Relaxed structures from a DFT study of F on O's site in amorphous In-Ga oxide (In:Ga = 1:1)

They can include metastable forms and reference structures, such as a clean host or a free molecule. Learned potentials proposed many of the starting structures, and made any amorphous part.

A periodic cell (FGa36In36O107, charge +1), relaxed in r2SCAN:
180
Lattice="13.2311 0 0 0 13.2311 0 0 0 13.2311" pbc="T T T"
O 3.22 11.786 0.028
In 3.058 0.739 0.092
Ga 0.873 3.445 0.072
O 6.719 3.897 0.192
In 11.245 1.078 0.32
O 6.956 6.701 0.319
In 4.861 10.586 0.335
O 9.13 5.058 0.358
O 4.35 8.597 0.822
In 10.992 4.309 0.875
O 1.903 4.685 0.938
O 12.554 5.568 0.938
O 12.78 2.585 1.048
O 9.276 11.779 1.106
O 4.554 5.799 1.177
Ga 0.275 9.146 1.195
O 1.816 7.629 1.322
Ga 7.65 5.142 1.439
O 6.271 11.621 1.404
O 12.266 13.055 1.54
In 5.998 2.477 1.6
O 11.868 10.107 1.618
O 1.971 0.773 1.871
O 9.752 1.317 1.913
Ga 3.413 4.64 2.014
In 5.646 7.447 2.011
In 7.859 10.351 2
O 1.557 10.027 2.211
O 4.064 2.955 2.269
Ga 3.02 8.874 2.268
In 0.754 6.033 2.4
O 4.207 0.098 2.534
In 2.453 11.93 2.636
Ga 9.324 12.867 2.597
Ga 11.074 8.701 2.743
O 9.307 9.136 2.726
O 4.022 10.46 2.687
Ga 12.08 11.58 2.731
In 0.11 1.184 2.782
O 7.171 3.864 2.791
O 12.915 7.96 2.759
O 10.386 4.08 2.868
O 7.198 6.355 2.856
Ga 5.926 12.706 2.892
O 6.696 1.192 3.111
O 6.636 9.002 3.239
Ga 3.255 1.59 3.267
Ga 10.27 2.346 3.38
O 2.517 5.343 3.446
O 10.376 6.959 3.378
O 7.872 12.054 3.508
O 4.034 7.875 3.61
O 0.419 12.21 3.557
O 10.639 12.271 3.766
O 1.595 2.222 3.994
O 12.864 5.335 4.04
Ga 11.028 5.408 4.037
In 8.481 7.7 4.028
O 11.85 1.775 4.173
Ga 6.67 5.014 4.21
O 11.776 9.849 4.181
In 5.07 9.841 4.393
Ga 0.001 8.631 4.474
O 5.475 11.987 4.639
O 9.199 1.564 4.668
Ga 3.428 6.407 4.693
Ga 7.363 1.809 4.773
O 4.872 5.114 4.754
O 2.621 12.392 4.79
O 4.215 1.607 4.95
O 1.585 7.18 4.983
O 1.144 9.816 5.24
O 7.76 6.1 5.294
Ga 0.992 11.653 5.35
In 10.878 0.333 5.483
O 6.87 3.464 5.519
Ga 4.157 13.044 5.523
In 7.445 11.947 5.606
Ga 1.398 2.761 5.701
O 10.58 4.781 5.699
Ga 0.207 6.01 5.67
O 9.288 8.802 5.718
O 12.315 7.63 5.789
In 10.795 10.312 5.899
In 4.713 3.397 6.019
O 12.536 12.276 6.046
O 3.903 9.787 6.145
O 6.912 0.654 6.158
O 6.749 10.047 6.207
O 0.177 4.03 6.357
In 8.624 4.71 6.51
In 2.241 8.558 6.515
O 9.482 11.971 6.458
O 3.696 6.958 6.603
O 2.73 3.576 6.716
O 1.411 1.349 6.971
In 11.482 3.354 6.998
Ga 8.08 8.941 7.043
O 11.719 1.281 7.231
O 9.439 2.958 7.307
O 1.414 11.597 7.347
O 4.35 12.971 7.342
Ga 0.03 0.176 7.4
O 0.535 6.462 7.468
In 5.212 9.161 7.542
Ga 12.591 7.97 7.641
O 11.905 9.838 7.612
O 6.81 7.944 7.885
O 4.682 2.533 8.031
In 6.051 0.805 8.14
Ga 2.798 2.112 8.168
O 1.064 8.942 8.233
O 8.769 5.752 8.267
Ga 3.966 6.329 8.342
Ga 9.034 11.749 8.326
In 0.885 4.666 8.383
O 8.86 9.86 8.415
O 5.541 5.352 8.506
Ga 0.105 10.729 8.544
O 7.288 12.257 8.517
In 2.977 12.087 8.656
O 7.099 2.519 8.918
O 12.036 4.326 8.86
Ga 8.924 2.564 8.987
O 11.387 7.578 8.969
F 4.844 10.777 8.952
O 13.061 12.558 9.046
O 4.118 8.126 9.072
O 2.668 5.407 9.188
O 2.6 0.719 9.45
Ga 5.803 3.753 9.407
In 7.213 6.547 9.398
O 10.469 11.59 9.388
O 1.672 2.992 9.466
O 9.468 0.904 9.608
In 10.331 5.904 9.608
In 10.549 9.41 9.622
In 11.418 0.057 10.076
O 9.658 3.725 10.207
O 12.786 9.763 10.229
O 2.142 10.897 10.186
O 5.528 0.321 10.263
In 1.609 8.762 10.285
In 6.387 11.677 10.356
O 8.967 7.495 10.472
Ga 1.319 1.369 10.702
O 12.672 1.616 10.725
O 7.023 4.812 10.755
Ga 4.789 8.693 10.782
O 4.804 3.162 10.854
In 11.79 3.522 10.875
In 2.727 4.157 10.952
O 6.142 7.483 11.047
Ga 8.78 0.475 11.3
O 1.286 7.044 11.366
Ga 5.732 1.662 11.523
O 11.157 5.505 11.463
O 5.546 10.242 11.531
O 8.093 12.018 11.481
O 0.421 4.334 11.721
O 3.809 5.704 11.73
O 3.214 8.823 11.665
O 10.494 10.059 11.738
O 7.623 1.796 11.805
O 1.496 0.018 11.968
In 8.515 3.752 12.009
Ga 1.881 11.467 11.96
O 10.431 13.17 12.011
Ga 12.283 9.809 12.058
O 2.168 2.462 12.24
In 7.962 7.919 12.197
In 12.817 6.38 12.255
In 5.702 5.427 12.351
O 10.555 2.858 12.624
Ga 9.227 11.065 12.642
O 0.616 10.435 12.787
In 2.89 7.12 12.877
O 12.451 8.271 13.07
O 5.066 1.343 13.202
O 8.041 9.673 13.18

A periodic cell (FGa36In36O107, charge +1), relaxed in HSE06:
180
Lattice="13.2311 0 0 0 13.2311 0 0 0 13.2311" pbc="T T T"
In 3.049 0.738 0.081
Ga 0.875 3.45 0.068
O 6.702 3.879 0.194
In 11.26 1.106 0.32
O 6.922 6.687 0.328
In 4.843 10.572 0.335
O 9.097 5.049 0.36
O 4.339 8.58 0.816
In 10.967 4.349 0.866
O 12.54 5.582 0.936
O 12.801 2.567 1.037
O 1.873 4.65 1.004
O 9.27 11.748 1.091
O 4.6 5.738 1.245
Ga 0.254 9.147 1.21
O 1.813 7.606 1.316
Ga 7.616 5.137 1.44
O 6.261 11.577 1.41
O 12.273 13.067 1.526
In 5.978 2.481 1.613
O 11.865 10.103 1.652
O 1.988 0.748 1.867
O 9.753 1.3 1.894
Ga 3.401 4.629 2.045
In 5.621 7.422 2.027
In 7.86 10.327 1.992
O 1.569 10.023 2.169
O 4.057 2.942 2.293
Ga 3.009 8.856 2.257
In 0.747 6.024 2.404
O 4.207 0.071 2.552
Ga 9.332 12.847 2.567
O 4.006 10.443 2.675
Ga 12.095 11.603 2.711
In 2.454 11.917 2.652
In 0.13 1.188 2.755
O 7.153 3.864 2.786
O 12.918 7.966 2.773
Ga 11.067 8.708 2.778
O 9.295 9.126 2.754
O 10.41 4.066 2.858
O 7.191 6.351 2.863
Ga 5.931 12.693 2.881
O 6.693 1.182 3.102
O 6.619 8.989 3.229
Ga 3.261 1.567 3.273
Ga 10.275 2.329 3.356
O 10.375 6.953 3.388
O 2.505 5.351 3.469
O 7.88 12.046 3.486
O 0.434 12.198 3.545
O 4.016 7.866 3.605
O 10.648 12.27 3.737
O 1.601 2.193 4.002
Ga 11.03 5.398 4.034
In 8.476 7.671 4.024
O 11.855 1.748 4.122
O 12.861 5.355 4.051
Ga 6.662 4.995 4.213
O 11.759 9.829 4.22
In 5.062 9.831 4.363
Ga 13.228 8.623 4.496
O 5.488 11.962 4.628
O 9.212 1.558 4.656
Ga 3.424 6.401 4.708
Ga 7.374 1.79 4.77
O 4.871 5.105 4.77
O 2.635 12.374 4.795
O 4.224 1.582 4.952
O 1.569 7.188 5.007
O 1.151 9.818 5.225
O 7.759 6.074 5.287
In 10.905 0.316 5.438
Ga 1.003 11.654 5.353
O 6.863 3.438 5.506
Ga 4.175 13.024 5.519
In 7.46 11.931 5.571
Ga 1.402 2.762 5.699
O 10.583 4.779 5.696
Ga 0.2 6.014 5.687
O 9.261 8.748 5.733
O 12.314 7.638 5.818
In 10.752 10.234 5.919
In 4.721 3.371 6.001
O 12.588 12.321 6.04
O 3.939 9.742 6.12
O 6.93 0.622 6.151
O 6.776 10.064 6.244
O 0.185 4.026 6.365
O 9.49 11.935 6.43
In 8.639 4.734 6.521
In 2.251 8.575 6.502
O 3.661 6.941 6.605
O 2.749 3.556 6.702
O 1.412 1.359 6.974
In 11.478 3.377 7.011
Ga 8.079 8.931 7.071
O 11.697 1.31 7.171
O 9.438 3.003 7.336
O 4.371 12.955 7.34
Ga 0.003 0.237 7.386
O 1.459 11.547 7.351
O 0.49 6.435 7.491
In 5.229 9.192 7.55
O 11.918 9.856 7.609
Ga 12.594 7.961 7.665
O 6.805 7.968 7.932
O 4.695 2.521 8.014
In 6.064 0.796 8.138
Ga 2.808 2.125 8.158
O 1.067 8.92 8.217
O 8.755 5.765 8.277
Ga 3.954 6.336 8.34
Ga 9.033 11.75 8.298
In 0.875 4.662 8.401
O 8.916 9.863 8.399
O 5.521 5.353 8.529
Ga 0.133 10.758 8.509
O 7.309 12.272 8.558
In 2.979 12.112 8.653
O 7.095 2.514 8.924
O 12.04 4.31 8.867
Ga 8.918 2.598 9.008
O 11.36 7.616 8.984
F 4.863 10.787 8.961
O 13.054 12.587 9.005
O 4.127 8.142 9.054
O 2.658 5.425 9.204
O 2.6 0.735 9.436
Ga 5.794 3.742 9.406
In 7.184 6.527 9.415
O 10.471 11.648 9.36
O 1.693 3.006 9.46
O 9.493 0.956 9.634
In 10.29 5.952 9.641
In 10.629 9.501 9.581
In 11.429 0.091 10.072
O 9.64 3.762 10.233
O 12.811 9.803 10.206
O 2.148 10.918 10.174
O 5.539 0.326 10.272
In 1.615 8.794 10.256
In 6.401 11.7 10.387
O 8.889 7.406 10.514
Ga 1.325 1.388 10.694
O 12.683 1.651 10.693
O 4.787 3.149 10.841
O 6.979 4.798 10.775
Ga 4.796 8.713 10.763
In 11.785 3.55 10.88
In 2.736 4.152 10.947
O 6.099 7.468 11.059
Ga 8.803 0.486 11.308
O 11.182 5.535 11.448
O 1.259 7.106 11.36
Ga 5.732 1.666 11.531
O 5.569 10.244 11.535
O 8.119 12.026 11.49
O 3.216 8.846 11.63
O 0.424 4.355 11.731
O 10.522 10.087 11.701
O 7.625 1.794 11.808
O 3.76 5.668 11.831
Ga 1.881 11.482 11.947
O 1.51 0.034 11.951
In 8.488 3.755 12.015
Ga 12.303 9.822 12.042
O 10.465 13.218 12.003
O 2.163 2.472 12.233
In 7.909 7.891 12.207
In 12.822 6.395 12.264
In 5.671 5.409 12.38
O 10.574 2.892 12.634
Ga 9.226 11.03 12.632
In 2.853 7.176 12.839
O 0.611 10.466 12.776
O 12.462 8.293 13.062
O 5.047 1.354 13.204
O 8.073 9.633 13.18
O 3.245 11.795 13.211

A periodic cell (FGa36In36O107, charge -1), relaxed in r2SCAN:
180
Lattice="13.2311 0 0 0 13.2311 0 0 0 13.2311" pbc="T T T"
In 3.068 0.743 0.092
Ga 0.885 3.453 0.067
O 3.179 11.784 0.143
O 6.669 3.957 0.155
In 11.276 1.095 0.28
O 9.122 5.033 0.348
O 6.957 6.776 0.259
In 4.866 10.607 0.322
In 10.997 4.308 0.857
O 1.889 4.713 0.937
O 12.531 5.607 0.945
O 4.331 8.653 0.875
O 12.777 2.619 1.046
O 9.298 11.784 1.096
O 4.502 5.855 1.167
Ga 0.27 9.188 1.193
Ga 7.617 5.154 1.38
O 1.811 7.636 1.364
O 6.252 11.62 1.433
In 5.99 2.483 1.549
O 12.332 13.089 1.481
O 11.88 10.125 1.668
O 1.985 0.836 1.865
O 9.78 1.346 1.87
Ga 3.396 4.668 2.021
In 5.622 7.483 1.997
In 7.868 10.372 2.01
O 4.067 2.983 2.248
O 1.578 10.049 2.183
Ga 3.026 8.895 2.329
In 0.722 6.082 2.426
O 4.207 0.124 2.514
O 9.304 9.084 2.62
In 2.48 11.935 2.633
Ga 9.338 12.896 2.555
O 7.181 3.842 2.741
Ga 12.115 11.634 2.687
In 0.129 1.203 2.779
O 7.133 6.318 2.795
O 12.91 8.008 2.801
Ga 11.078 8.731 2.787
O 4.016 10.452 2.837
O 10.404 4.071 2.854
Ga 5.914 12.714 2.896
O 6.695 1.2 3.073
O 6.644 8.991 3.233
Ga 3.261 1.614 3.259
O 10.377 6.936 3.336
Ga 10.292 2.338 3.367
O 2.476 5.341 3.458
O 7.906 12.08 3.486
O 0.455 12.226 3.528
O 4.028 7.849 3.644
O 10.692 12.344 3.678
In 8.441 7.632 3.886
O 1.607 2.245 3.999
Ga 11.019 5.402 4.027
O 12.85 5.355 4.068
O 11.873 1.79 4.172
Ga 6.64 4.965 4.165
O 11.697 9.835 4.275
Ga 13.219 8.674 4.54
In 5.129 9.815 4.502
O 9.212 1.557 4.637
O 5.502 12.028 4.636
Ga 7.378 1.82 4.73
O 4.849 5.075 4.706
Ga 3.392 6.386 4.708
O 2.64 12.441 4.801
O 4.224 1.623 4.942
O 1.512 7.226 4.992
O 7.734 6.05 5.221
O 1.209 9.844 5.221
Ga 1.04 11.673 5.368
In 10.948 0.274 5.453
O 6.866 3.456 5.489
Ga 4.189 13.062 5.524
O 9.117 8.611 5.592
In 7.499 12.006 5.58
Ga 1.408 2.769 5.708
O 10.576 4.775 5.689
Ga 0.153 6.064 5.701
O 12.258 7.675 5.843
In 4.713 3.405 6.024
In 10.638 10.005 6.032
O 12.677 12.389 6.024
O 6.936 0.693 6.138
O 6.743 10.148 6.153
O 4.039 9.71 6.269
O 0.173 4.014 6.356
O 9.573 11.986 6.352
In 8.614 4.717 6.478
In 2.332 8.591 6.526
O 3.541 6.81 6.58
O 2.733 3.58 6.729
Ga 7.909 8.868 6.908
O 1.439 1.362 6.985
In 11.482 3.334 6.977
O 11.714 1.272 7.247
O 9.433 2.978 7.295
O 4.434 12.913 7.339
Ga 0.063 0.202 7.433
O 1.478 11.582 7.417
O 0.403 6.423 7.518
O 12.018 9.869 7.561
Ga 12.591 8.016 7.715
O 6.636 8.126 7.947
O 9.176 9.805 7.902
O 4.696 2.504 8.005
In 5.258 9.834 7.953
In 6.106 0.786 8.14
Ga 2.819 2.097 8.172
O 8.745 5.821 8.204
O 1.101 8.894 8.212
Ga 9.114 11.699 8.186
Ga 3.944 6.392 8.335
In 0.9 4.639 8.364
O 7.381 12.218 8.391
O 5.518 5.375 8.473
Ga 0.137 10.711 8.559
In 3.079 12.033 8.71
O 7.105 2.545 8.891
O 12.031 4.292 8.85
Ga 8.927 2.578 8.974
O 11.317 7.651 9.008
O 13.029 12.546 9.05
O 3.911 8.154 9.116
O 2.682 5.37 9.17
In 7.164 6.614 9.313
O 2.618 0.69 9.437
Ga 5.807 3.778 9.39
O 1.666 2.959 9.468
O 10.361 11.518 9.457
O 9.48 0.941 9.63
In 10.324 5.897 9.57
In 10.176 9.307 9.739
In 11.383 0.008 10.071
O 5.659 0.242 10.217
O 9.644 3.77 10.174
In 1.703 8.691 10.236
O 12.933 9.753 10.227
F 7.976 9.823 10.341
O 2.275 10.861 10.258
In 6.531 11.5 10.267
O 8.955 7.431 10.464
Ga 1.321 1.341 10.689
O 12.667 1.579 10.743
O 7.002 4.851 10.698
O 4.798 3.11 10.794
Ga 4.705 8.731 10.768
In 11.799 3.511 10.858
In 2.736 4.136 10.931
O 6.058 7.492 10.993
Ga 8.763 0.526 11.315
O 11.165 5.507 11.433
O 1.296 6.991 11.358
Ga 5.745 1.612 11.459
O 5.404 10.297 11.529
O 7.984 12.157 11.628
O 0.406 4.32 11.722
O 3.792 5.67 11.744
O 7.619 1.872 11.785
O 3.179 8.788 11.76
O 10.493 10.051 11.771
O 1.558 0.003 11.949
In 8.498 3.811 11.965
Ga 12.315 9.81 11.982
Ga 1.9 11.434 12.001
O 10.421 13.173 12.003
In 7.829 8.103 12.065
O 2.17 2.463 12.242
In 12.809 6.391 12.247
In 5.711 5.517 12.298
O 10.561 2.868 12.587
Ga 9.186 11.104 12.614
O 0.548 10.531 12.836
In 2.86 7.068 12.922
O 12.491 8.3 13.047
O 5.077 1.336 13.155
O 7.977 9.746 13.194

A periodic cell (FGa36In36O107, charge -1), relaxed in HSE06:
180
Lattice="13.2311 0 0 0 13.2311 0 0 0 13.2311" pbc="T T T"
In 3.058 0.743 0.084
Ga 0.886 3.462 0.062
O 3.196 11.795 0.112
O 6.652 3.948 0.153
In 11.283 1.121 0.284
O 6.936 6.76 0.259
In 4.854 10.601 0.301
O 9.099 5.019 0.351
In 10.984 4.342 0.855
O 12.523 5.622 0.942
O 4.341 8.662 0.89
O 12.793 2.612 1.038
O 1.867 4.696 0.978
O 9.283 11.759 1.084
O 4.514 5.84 1.199
Ga 0.258 9.201 1.194
Ga 7.589 5.156 1.376
O 1.822 7.621 1.366
O 6.233 11.576 1.445
O 12.338 13.108 1.469
In 5.971 2.49 1.556
O 11.882 10.127 1.693
O 1.999 0.828 1.862
O 9.779 1.327 1.858
Ga 3.386 4.672 2.036
In 5.603 7.471 2.021
In 7.864 10.351 2.005
O 1.596 10.055 2.133
O 4.063 2.985 2.265
Ga 3.024 8.891 2.328
In 0.72 6.084 2.429
O 4.201 0.105 2.53
Ga 9.342 12.876 2.533
O 9.298 9.069 2.623
O 7.156 3.85 2.731
Ga 12.131 11.659 2.661
In 2.484 11.927 2.654
In 0.145 1.213 2.757
O 10.427 4.06 2.848
O 7.132 6.322 2.799
O 12.917 8.016 2.808
Ga 11.075 8.736 2.808
O 3.99 10.44 2.875
Ga 5.911 12.704 2.888
O 6.687 1.195 3.061
O 6.637 8.982 3.238
Ga 3.264 1.605 3.26
Ga 10.295 2.323 3.347
O 10.379 6.932 3.35
O 2.474 5.352 3.472
O 7.91 12.073 3.469
O 0.467 12.22 3.517
O 4.022 7.839 3.645
O 10.698 12.336 3.654
In 8.445 7.62 3.886
O 1.61 2.225 4.007
Ga 11.025 5.395 4.027
O 11.873 1.762 4.127
O 12.854 5.372 4.075
Ga 6.639 4.953 4.17
O 11.677 9.806 4.304
In 5.131 9.813 4.5
O 9.216 1.556 4.623
Ga 13.208 8.663 4.558
O 5.51 12.021 4.63
Ga 7.381 1.806 4.724
O 4.854 5.07 4.727
Ga 3.395 6.384 4.72
O 2.641 12.43 4.815
O 4.228 1.606 4.939
O 1.505 7.228 5.019
O 7.752 6.024 5.209
O 1.204 9.841 5.214
In 10.958 0.262 5.418
Ga 1.041 11.667 5.37
O 6.862 3.437 5.476
Ga 4.197 13.049 5.524
O 9.097 8.601 5.596
In 7.51 12.002 5.553
Ga 1.407 2.762 5.711
O 10.584 4.766 5.687
Ga 0.152 6.066 5.717
O 12.259 7.667 5.863
In 4.718 3.379 6.008
In 10.622 9.977 6.046
O 12.69 12.401 6.014
O 6.945 0.674 6.131
O 6.75 10.165 6.157
O 4.057 9.679 6.264
O 9.575 11.973 6.335
O 0.182 4.009 6.368
In 8.635 4.736 6.487
In 2.333 8.6 6.519
O 3.526 6.808 6.589
O 2.749 3.551 6.716
Ga 7.898 8.882 6.911
O 1.427 1.364 6.991
In 11.483 3.347 6.99
O 11.7 1.29 7.183
O 9.438 3.016 7.324
O 4.434 12.908 7.342
Ga 0.034 0.23 7.418
O 1.482 11.551 7.427
O 0.358 6.398 7.541
O 12.021 9.863 7.55
Ga 12.587 8.013 7.734
In 5.26 9.838 7.948
O 9.176 9.811 7.896
O 4.707 2.497 7.993
O 6.641 8.129 7.952
In 6.109 0.781 8.138
Ga 2.823 2.103 8.162
O 8.738 5.82 8.225
O 1.106 8.869 8.203
Ga 9.117 11.707 8.17
Ga 3.932 6.391 8.339
In 0.887 4.637 8.384
O 7.399 12.243 8.418
O 5.508 5.383 8.502
Ga 0.124 10.717 8.539
In 3.06 12.052 8.706
O 7.108 2.539 8.897
O 12.032 4.273 8.861
Ga 8.928 2.596 8.993
O 11.29 7.677 9.02
O 13.004 12.558 9.018
O 3.908 8.148 9.124
O 2.671 5.37 9.179
In 7.151 6.615 9.316
O 2.611 0.702 9.425
Ga 5.814 3.775 9.388
O 10.362 11.531 9.441
O 1.682 2.968 9.464
O 9.5 0.967 9.647
In 10.306 5.923 9.592
In 10.139 9.318 9.742
In 11.385 0.012 10.079
O 5.67 0.249 10.223
O 9.635 3.787 10.201
In 1.729 8.713 10.22
O 12.982 9.773 10.214
F 7.98 9.836 10.329
O 2.322 10.873 10.266
In 6.537 11.517 10.271
O 8.931 7.435 10.476
Ga 1.32 1.358 10.682
O 12.669 1.597 10.712
O 6.989 4.853 10.713
O 4.802 3.106 10.784
Ga 4.721 8.746 10.754
In 11.796 3.527 10.868
In 2.758 4.124 10.922
O 6.052 7.489 10.994
Ga 8.777 0.527 11.319
O 11.186 5.534 11.418
O 1.288 7.038 11.366
Ga 5.748 1.614 11.466
O 5.43 10.298 11.529
O 8.009 12.153 11.622
O 0.399 4.333 11.728
O 10.512 10.063 11.746
O 7.624 1.867 11.79
O 3.767 5.639 11.807
O 3.202 8.789 11.75
O 1.571 0.018 11.934
In 8.479 3.809 11.973
Ga 12.335 9.814 11.955
Ga 1.9 11.449 11.993
O 10.443 13.213 12.004
In 7.807 8.073 12.077
O 2.167 2.474 12.233
In 5.696 5.507 12.305
In 12.819 6.403 12.25
O 10.582 2.899 12.602
Ga 9.181 11.072 12.607
O 0.537 10.562 12.82
In 2.846 7.095 12.906
O 12.507 8.318 13.036
O 5.06 1.349 13.156
O 8.002 9.709 13.193
